Relaxed surfaces of NbAl35N36 (P3m1)

Miller indices refer to the conventional cell with roughly a = 9.4 Å, c = 10.0 Å. A slab's termination, or an adsorbate's site, needn't be the most stable one. Unless it was free, the lattice is the bulk crystal's, which may come from another functional.

A (10-10) slab (70 Al, 72 N and 2 Nb atoms, net moment 4 μB), relaxed in r2SCAN with the first 48 atoms held:
144
Lattice="9.3707 0 0 0 9.9558 0 0 0 29.2282" pbc="T T F"
Al 0 0.001 12.81
Al 3.108 0.022 12.771
Al 6.263 0.022 12.771
N 0 1.901 12.81
N 3.123 1.92 12.807
N 6.248 1.92 12.807
Al 0 4.986 12.81
Al 3.116 4.971 12.806
Al 6.255 4.971 12.806
N 0 6.892 12.81
N 3.107 6.864 12.801
N 6.263 6.864 12.801
N 4.685 9.317 13.501
Al 4.685 7.436 13.649
Al 1.56 2.494 13.711
Al 4.685 2.502 13.723
Al 7.81 2.494 13.711
N 1.557 4.391 13.709
N 4.685 4.421 13.713
N 7.814 4.391 13.709
Al 1.563 7.468 13.713
Al 7.807 7.468 13.713
N 1.568 9.379 13.716
N 7.802 9.379 13.716
Al 1.52 0.022 15.521
Al 7.851 0.022 15.521
N 1.559 1.92 15.516
N 7.812 1.92 15.516
N 4.685 1.965 15.515
Al 1.554 4.971 15.511
Al 4.685 5.006 15.515
Al 7.816 4.971 15.511
N 1.546 6.864 15.505
N 7.825 6.864 15.505
N 4.685 6.98 15.515
Nb 4.685 9.696 15.515
Al 0 2.498 16.423
Al 3.133 2.502 16.411
Al 6.237 2.502 16.411
N 0 4.393 16.422
N 3.125 4.421 16.416
N 6.246 4.421 16.416
Al 3.069 7.436 16.448
Al 6.302 7.436 16.448
Al 0 7.471 16.413
N 0 9.37 16.417
N 2.941 9.317 16.522
N 6.43 9.317 16.522
Nb 0 9.954 7.274
N 0 1.855 7.492
N 3.118 1.879 7.493
N 6.252 1.879 7.493
N 3.131 6.819 7.488
N 6.24 6.819 7.488
N 0 6.916 7.502
Al 3.134 0.106 7.586
Al 6.236 0.106 7.586
Al 3.128 5.074 7.681
Al 6.242 5.074 7.681
Al 0 5.157 7.689
Al 4.685 7.433 8.23
Al 4.685 2.444 8.254
Al 1.587 2.463 8.279
Al 7.784 2.463 8.279
N 4.685 4.344 8.325
N 1.544 4.365 8.305
N 7.827 4.365 8.305
Al 1.597 7.429 8.257
Al 7.774 7.429 8.257
N 1.624 9.322 8.335
N 4.685 9.339 8.267
N 7.746 9.322 8.335
Al 1.546 0.023 10.126
Al 4.685 0.001 10.124
Al 7.825 0.023 10.126
N 1.553 1.916 10.122
N 4.685 1.893 10.123
N 7.818 1.916 10.122
N 1.56 6.875 10.126
N 4.685 6.892 10.125
N 7.811 6.875 10.126
Al 1.561 4.992 10.16
Al 4.685 5.001 10.156
Al 7.81 4.992 10.16
Al 0 2.486 11.01
Al 3.128 2.478 10.996
Al 6.242 2.478 10.996
N 0 4.391 11.013
N 3.124 4.384 11.003
N 6.246 4.384 11.003
Al 0 7.465 10.999
Al 3.118 7.47 10.996
Al 6.252 7.47 10.996
N 0 9.371 11.011
N 3.106 9.375 10.979
N 6.265 9.375 10.979
N 0 1.896 18.22
N 3.117 1.908 18.222
N 6.254 1.908 18.222
Al 0 4.973 18.229
Al 3.121 4.962 18.239
Al 6.249 4.962 18.239
N 0 6.883 18.218
N 3.119 6.863 18.243
N 6.252 6.863 18.243
Al 0 9.941 18.238
Al 3.086 0.003 18.279
Al 6.285 0.003 18.279
Al 1.556 2.506 19.079
Al 4.685 2.502 19.071
Al 7.815 2.506 19.079
N 1.556 4.392 19.109
N 4.685 4.386 19.106
N 7.814 4.392 19.109
Al 1.556 7.483 19.089
Al 4.685 7.483 19.073
Al 7.815 7.483 19.089
N 4.685 9.377 19.098
N 1.54 9.369 19.154
N 7.83 9.369 19.154
N 1.559 1.877 20.925
N 4.685 1.875 20.915
N 7.812 1.877 20.925
N 1.558 6.855 20.929
N 4.685 6.856 20.917
N 7.813 6.855 20.929
Al 1.56 4.952 20.991
Al 4.685 4.952 20.984
Al 7.811 4.952 20.991
Al 1.552 9.928 21.021
Al 4.685 9.929 20.994
Al 7.819 9.928 21.021
Al 3.124 2.618 21.544
Al 6.247 2.618 21.544
Al 3.124 7.594 21.549
Al 6.247 7.594 21.549
Al 0 2.62 21.555
Al 0 7.596 21.569
N 0 4.37 21.749
N 3.124 4.369 21.739
N 6.246 4.369 21.739
N 3.126 9.345 21.749
N 6.245 9.345 21.749
N 0 9.344 21.797

A (10-10) slab (70 Al, 72 N and 2 Nb atoms, net moment 4 μB), relaxed in r2SCAN with the first 48 atoms held:
144
Lattice="9.3707 0 0 0 9.9558 0 0 0 29.3126" pbc="T T F"
Al 1.52 0.022 12.806
Al 7.851 0.022 12.806
N 1.559 1.92 12.801
N 7.812 1.92 12.801
N 4.685 1.965 12.8
Al 1.554 4.971 12.796
Al 4.685 5.006 12.8
Al 7.816 4.971 12.796
N 1.546 6.864 12.79
N 7.825 6.864 12.79
N 4.685 6.98 12.8
Nb 4.685 9.696 12.8
Al 0 2.498 13.708
Al 3.133 2.502 13.696
Al 6.237 2.502 13.696
N 0 4.393 13.707
N 3.125 4.421 13.701
N 6.246 4.421 13.701
Al 3.069 7.436 13.733
Al 6.302 7.436 13.733
Al 0 7.471 13.698
N 0 9.37 13.702
N 2.941 9.317 13.807
N 6.43 9.317 13.807
Al 3.098 0.022 15.539
Al 6.273 0.022 15.539
N 0 1.901 15.505
N 3.121 1.92 15.507
N 6.249 1.92 15.507
Al 0 4.986 15.505
Al 3.124 4.971 15.514
Al 6.247 4.971 15.514
N 0 6.891 15.505
N 3.124 6.864 15.524
N 6.246 6.864 15.524
Al 0 9.95 15.505
Al 1.556 2.498 16.404
Al 4.685 2.494 16.409
Al 7.815 2.498 16.404
N 1.557 4.393 16.404
N 4.685 4.391 16.413
N 7.814 4.393 16.404
Al 1.565 7.471 16.409
Al 4.685 7.468 16.405
Al 7.805 7.471 16.409
N 1.562 9.37 16.407
N 4.685 9.379 16.399
N 7.809 9.37 16.407
N 1.557 1.891 7.465
N 4.685 1.871 7.472
N 7.814 1.891 7.465
N 1.555 6.845 7.455
N 7.815 6.845 7.455
N 4.685 6.859 7.473
Al 1.548 0.137 7.624
Al 7.823 0.137 7.624
Al 4.685 0.118 7.656
Al 1.56 5.098 7.666
Al 4.685 5.109 7.673
Al 7.811 5.098 7.666
Al 0 2.467 8.235
Al 3.125 2.464 8.22
Al 6.246 2.464 8.22
Al 0 7.436 8.216
Al 3.112 7.438 8.207
Al 6.259 7.438 8.207
N 3.099 9.342 8.238
N 6.272 9.342 8.238
N 0 4.366 8.308
N 3.124 4.364 8.294
N 6.246 4.364 8.294
N 0 9.345 8.281
Al 0 0.011 10.129
Al 3.097 0.032 10.069
Al 6.274 0.032 10.069
N 0 1.898 10.11
N 3.12 1.916 10.101
N 6.251 1.916 10.101
Al 0 5 10.143
Al 3.115 4.983 10.136
Al 6.255 4.983 10.136
N 0 6.891 10.104
N 3.104 6.865 10.091
N 6.266 6.865 10.091
N 4.685 9.32 10.755
Al 4.685 7.433 10.913
Al 1.56 2.481 10.986
Al 4.685 2.483 10.994
Al 7.811 2.481 10.986
N 1.557 4.385 10.996
N 4.685 4.413 10.998
N 7.814 4.385 10.996
Al 1.563 7.458 10.986
Al 7.808 7.458 10.986
N 1.569 9.374 10.996
N 7.801 9.374 10.996
Al 1.588 0.002 18.193
Al 7.782 0.002 18.193
N 1.561 1.897 18.203
N 4.685 1.896 18.231
N 7.81 1.897 18.203
Al 1.572 4.974 18.204
Al 4.685 4.972 18.214
Al 7.798 4.974 18.204
N 1.57 6.882 18.196
N 4.685 6.89 18.216
N 7.801 6.882 18.196
Al 4.685 9.947 18.228
Al 0 2.538 19.04
Al 3.109 2.501 19.102
Al 6.262 2.501 19.102
N 0 4.406 19.051
N 3.125 4.388 19.077
N 6.246 4.388 19.077
Al 0 7.429 19.053
Al 3.114 7.472 19.093
Al 6.257 7.472 19.093
N 0 9.353 19.056
N 3.115 9.372 19.113
N 6.256 9.372 19.113
N 0 6.866 20.831
N 0 1.935 20.866
Al 3.139 4.941 20.946
Al 6.232 4.941 20.946
Al 0 4.958 20.91
N 3.127 6.845 20.91
N 6.243 6.845 20.91
N 3.084 1.862 20.958
N 6.286 1.862 20.958
Nb 0 9.899 21.013
Al 3.15 9.916 20.983
Al 6.221 9.916 20.983
Al 4.685 2.58 21.562
Al 4.685 7.559 21.556
N 4.685 4.335 21.702
N 1.559 4.428 21.679
N 7.812 4.428 21.679
Al 1.542 2.649 21.764
Al 7.829 2.649 21.764
Al 1.537 7.342 21.764
Al 7.834 7.342 21.764
N 1.583 9.204 21.755
N 7.787 9.204 21.755
N 4.685 9.319 21.75
